Relaxed structures: C2/m NbAs2(10-1) on P63mc CdSe(10-10)

2 cells of NbAs2(10-1) on 2 of CdSe(10-10), with [010] along [0001]; the film is strained by +3.5% and −1.2% in the plane and −0.3% along its normal. The learned potential PET-MAD placed the film on the substrate, for up to three pairs of terminations. DFT then relaxed up to 6 Å on each side of the interface, with the rest of the substrate held and the rest of the film rigid, and the same atoms of each slab alone.

The interface (32 As, 24 Cd, 16 Nb and 24 Se atoms), relaxed in r2SCAN+rVV10:
96
Lattice="0 7.0487 0 -8.6569 0 0 0 0 50.4" pbc="T T F"
Se -6.494 4.154 7.273
Se -2.165 4.154 7.273
Cd -6.49 6.536 8.11
Cd -2.161 6.536 8.11
Cd -4.328 3.524 8.621
Cd 0 3.524 8.621
Se -8.656 0.805 8.741
Se -4.327 0.805 8.741
Se -4.329 4.354 11.175
Se -0.001 4.354 11.175
Cd -8.656 7.003 11.26
Cd -4.328 7.003 11.26
Se -6.493 0.87 12.453
Se -2.164 0.87 12.453
Cd -6.493 3.523 12.453
Cd -2.164 3.523 12.453
Se -6.493 4.394 14.952
Se -2.164 4.394 14.952
Cd -6.493 7.047 14.952
Cd -2.164 7.047 14.952
Se -4.329 0.87 16.201
Se 0 0.87 16.201
Cd -4.329 3.523 16.201
Cd 0 3.523 16.201
Se -4.329 4.394 18.7
Se 0 4.394 18.7
Cd -4.329 7.047 18.7
Cd 0 7.047 18.7
Se -6.493 0.87 19.95
Se -2.164 0.87 19.95
Cd -6.493 3.523 19.95
Cd -2.164 3.523 19.95
Se -6.493 4.394 22.449
Se -2.164 4.394 22.449
Cd -6.493 7.047 22.449
Cd -2.164 7.047 22.449
Se -0.01 0.897 23.65
Se -4.34 0.866 23.706
Cd -8.646 3.546 23.702
Cd -4.338 3.51 23.674
Cd -0.043 0.028 26.131
Se -4.461 4.454 26.144
Cd -4.634 0.064 26.229
Se -8.567 4.428 26.2
Cd -2.199 3.605 27.147
Se -2.304 0.925 27.23
Se -6.714 0.878 27.577
Cd -6.483 3.509 27.624
As -2.191 4.195 29.731
As -2.209 0.665 29.814
As -5.798 4.195 30.159
As -5.744 0.669 30.364
Nb -3.959 2.417 30.904
Nb -3.965 5.976 30.9
Nb -1.017 2.454 31.435
Nb -1.036 5.941 31.442
As -7.712 0.666 31.822
As -7.666 4.203 31.756
As -2.696 0.676 32.607
As -2.74 4.195 32.61
As -5.169 2.43 33.292
As -5.165 5.971 33.292
As -0.192 2.452 33.946
As -0.193 5.949 33.945
Nb -6.919 0.678 34.436
Nb -6.906 4.204 34.423
Nb -3.974 0.678 35.002
Nb -3.974 4.202 35.002
As -2.024 2.423 35.54
As -2.024 5.947 35.54
As -5.683 2.441 36.183
As -5.683 5.966 36.183
As -8.13 0.687 36.902
As -8.13 4.212 36.902
As -3.13 0.698 37.543
As -3.13 4.222 37.543
Nb -1.179 2.45 38.079
Nb -1.179 5.974 38.079
Nb -6.883 2.451 38.642
Nb -6.883 5.975 38.642
As -4.943 0.685 39.133
As -4.943 4.209 39.133
As -8.597 0.687 39.781
As -8.597 4.212 39.781
As -2.457 2.451 40.447
As -2.457 5.975 40.447
As -6.12 2.451 41.287
As -6.12 5.975 41.287
Nb -4.114 0.689 41.633
Nb -4.114 4.213 41.633
Nb -1.14 0.689 42.135
Nb -1.14 4.213 42.135
As -7.996 2.45 42.797
As -7.996 5.974 42.797
As -2.887 2.452 43.239
As -2.887 5.976 43.239

The strained slab of C2/m NbAs2(10-1) alone (32 As and 16 Nb atoms), relaxed in r2SCAN+rVV10:
48
Lattice="0 7.0487 0 -8.6569 0 0 0 0 26.88" pbc="T T F"
As -2.267 0.711 6.638
As -2.267 4.235 6.638
As -5.866 0.711 7.164
As -5.866 4.235 7.164
Nb -4.038 2.473 7.784
Nb -4.038 5.998 7.784
Nb -1.104 2.473 8.316
Nb -1.104 5.997 8.316
As -7.748 0.711 8.699
As -7.748 4.236 8.699
As -2.806 0.711 9.483
As -2.806 4.236 9.483
As -5.244 2.474 10.187
As -5.244 5.998 10.187
As -0.287 2.474 10.839
As -0.287 5.998 10.839
Nb -7.001 0.713 11.33
Nb -7.001 4.237 11.33
Nb -4.059 0.711 11.899
Nb -4.059 4.236 11.899
As -2.11 2.457 12.436
As -2.11 5.981 12.436
As -5.768 2.475 13.079
As -5.768 6 13.079
As -8.216 0.721 13.798
As -8.216 4.245 13.798
As -3.215 0.732 14.439
As -3.215 4.256 14.439
Nb -1.265 2.484 14.975
Nb -1.265 6.008 14.975
Nb -6.969 2.485 15.539
Nb -6.969 6.009 15.539
As -5.029 0.719 16.029
As -5.029 4.243 16.029
As -0.026 0.721 16.677
As -0.026 4.246 16.677
As -2.542 2.485 17.343
As -2.542 6.009 17.343
As -6.206 2.484 18.183
As -6.206 6.009 18.183
Nb -4.199 0.722 18.53
Nb -4.199 4.247 18.53
Nb -1.226 0.723 19.032
Nb -1.226 4.247 19.032
As -8.082 2.484 19.694
As -8.082 6.008 19.694
As -2.972 2.486 20.135
As -2.972 6.01 20.135
